Relaxed structures: Al0.4375Ga0.5625As/Zn0.125Mg0.875S0.5625Se0.4375 on In0.6875Al0.3125P(110)

Each layer is strained to the substrate's lattice, and an alloy is one quasirandom cell.

Bulk Zn0.125Mg0.875S0.5625Se0.4375, strained in its (110) plane (14 Mg, 9 S, 7 Se and 2 Zn atoms), relaxed in r2SCAN+rVV10:
32
Lattice="8.136 0 0 0 11.506 0 0 0 8.0921" pbc="T T T"
Mg 4.156 0.095 1.037
S 6.095 4.246 0.971
S 2.043 4.3 1.041
Mg 8.127 5.637 1.044
Se 1.994 10.177 1.048
Zn 8.056 0.028 1.069
Mg 4.082 5.656 1.057
S 6.146 10.152 1.063
S 8.102 1.44 2.952
S 4.08 1.499 3.029
Mg 2.01 2.799 2.953
Mg 6.101 2.865 3.007
S 4.098 7.14 3.009
S 8.11 7.125 3.006
Mg 2.032 8.507 3.009
Mg 6.109 8.569 2.952
Mg 8.123 0.064 4.977
Se 2.031 4.273 5.035
Mg 4.149 5.708 5.011
Mg 8.053 5.703 5.012
Se 2.06 10.108 5.015
Se 6.074 10.086 5.014
Mg 4.081 0.164 5.08
S 6.1 4.214 5.09
S 4.15 1.534 7.123
Se 8.064 1.465 7.146
Zn 6.067 2.922 7.093
Se 4.093 7.178 7.108
Se 8.109 7.163 7.099
Mg 2.023 8.658 7.096
Mg 2.088 2.871 7.166
Mg 6.111 8.737 7.165

A superlattice of the two layers (14 Al, 32 As, 18 Ga, 28 Mg, 18 S, 14 Se and 4 Zn atoms), relaxed in r2SCAN:
128
Lattice="8.136 0 0 0 11.506 0 0 0 32.0533" pbc="T T T"
Al 4.091 0.12 1.015
As 2.028 4.413 1.038
As 6.101 4.382 0.981
As 6.095 10.224 1.026
As 2.047 10.256 0.999
Al 8.122 0.077 1.062
Ga 4.067 5.755 1.128
Al 8.135 5.778 1.069
As 0.005 1.596 2.993
As 4.061 1.6 2.979
Al 2.033 3.018 3.03
Ga 6.1 2.996 3.006
As 4.069 7.36 2.986
As 8.133 7.356 2.958
Al 2.034 8.794 2.967
Al 6.101 8.78 2.993
Ga 4.067 0.13 4.963
Ga 8.134 0.13 4.977
As 2.032 4.475 5.003
As 6.103 4.474 4.975
Ga 0 5.902 4.967
Ga 4.067 5.893 4.979
As 2.034 10.207 4.982
As 6.1 10.211 4.992
As 4.066 1.588 6.951
As 8.134 1.589 6.965
Ga 2.033 3.014 6.977
Ga 6.099 3.012 6.959
As -0.001 7.347 6.961
As 4.065 7.346 6.965
Al 2.031 8.768 6.969
Ga 6.1 8.765 6.977
Al 4.068 0.133 8.938
Ga 4.069 5.879 8.944
Al 8.133 5.885 8.94
Al 8.132 0.134 8.95
As 2.029 4.466 8.967
As 6.103 4.463 8.953
As 2.032 10.224 8.953
As 6.1 10.222 8.966
As 0 1.595 10.933
As 4.063 1.592 10.918
Ga 6.096 3.01 10.946
As -0.001 7.343 10.919
As 4.064 7.337 10.931
Al 2.033 8.764 10.935
Al 6.099 8.754 10.943
Al 2.035 3.015 10.952
Ga 8.133 0.137 12.917
Ga 4.066 0.156 12.915
As 2.029 4.473 12.941
As 6.103 4.476 12.937
Ga 4.069 5.911 12.941
Ga 8.132 5.907 12.922
As 2.036 10.227 12.919
As 6.096 10.229 12.923
Ga 2.033 2.906 14.834
Ga 6.095 2.917 14.837
Al 2.023 8.696 14.834
Ga 6.115 8.687 14.828
As 4.07 1.54 14.931
As 8.125 1.516 14.943
As 0.005 7.302 14.922
As 4.065 7.326 14.941
S 2.033 4.197 16.843
Zn 8.052 11.489 16.841
S 6.102 4.188 16.886
Mg 4.073 5.612 16.884
Mg 8.13 5.61 16.883
Se 1.968 10.008 16.893
S 6.178 9.991 16.852
Mg 4.156 11.412 16.935
S 8.108 1.303 18.816
Mg 2.025 2.644 18.753
Mg 6.122 8.428 18.774
S 4.09 1.345 18.905
Mg 6.108 2.722 18.885
S 4.101 7.017 18.893
S 8.112 6.99 18.91
Mg 2.027 8.347 18.881
Se 2.038 4.125 20.839
Se 6.083 9.947 20.836
Mg 8.12 11.446 20.837
Mg 4.09 0.015 20.941
Mg 8.057 5.548 20.883
Mg 4.145 5.576 20.87
Se 2.057 9.979 20.854
S 6.093 4.079 20.954
Mg 2.023 8.519 22.926
Se 8.064 1.337 22.995
S 4.143 1.389 22.979
Mg 2.089 2.74 22.981
Zn 6.055 2.788 22.956
Se 4.092 7.039 22.964
Se 8.119 7.012 22.963
Mg 6.122 8.581 22.977
S 6.09 4.111 24.925
S 2.043 4.155 24.961
Mg 4.077 5.52 25.007
Mg 8.125 5.497 25.007
Se 1.995 10.023 24.978
S 6.149 9.997 24.967
Mg 4.157 11.439 24.969
Zn 8.059 11.386 24.993
S 8.107 1.29 26.885
Mg 2.026 2.631 26.858
Mg 6.103 2.707 26.942
Mg 2.028 8.369 26.949
Mg 6.112 8.43 26.865
S 4.089 1.329 26.973
S 4.096 7.013 26.95
S 8.11 6.985 26.967
Se 2.038 4.123 28.918
Mg 4.138 5.568 28.935
Se 6.088 9.938 28.917
Se 2.054 9.97 28.944
Mg 8.123 11.438 28.916
S 6.087 4.082 28.991
Mg 8.057 5.539 28.954
Mg 4.091 11.501 29.023
Se 8.064 1.41 31.049
Se 4.073 7.046 31.04
Se 8.129 7.054 31.04
S 4.152 1.392 31.094
Mg 2.109 2.801 31.094
Zn 6.043 2.917 31.088
Mg 2.044 8.607 31.084
Mg 6.091 8.613 31.084
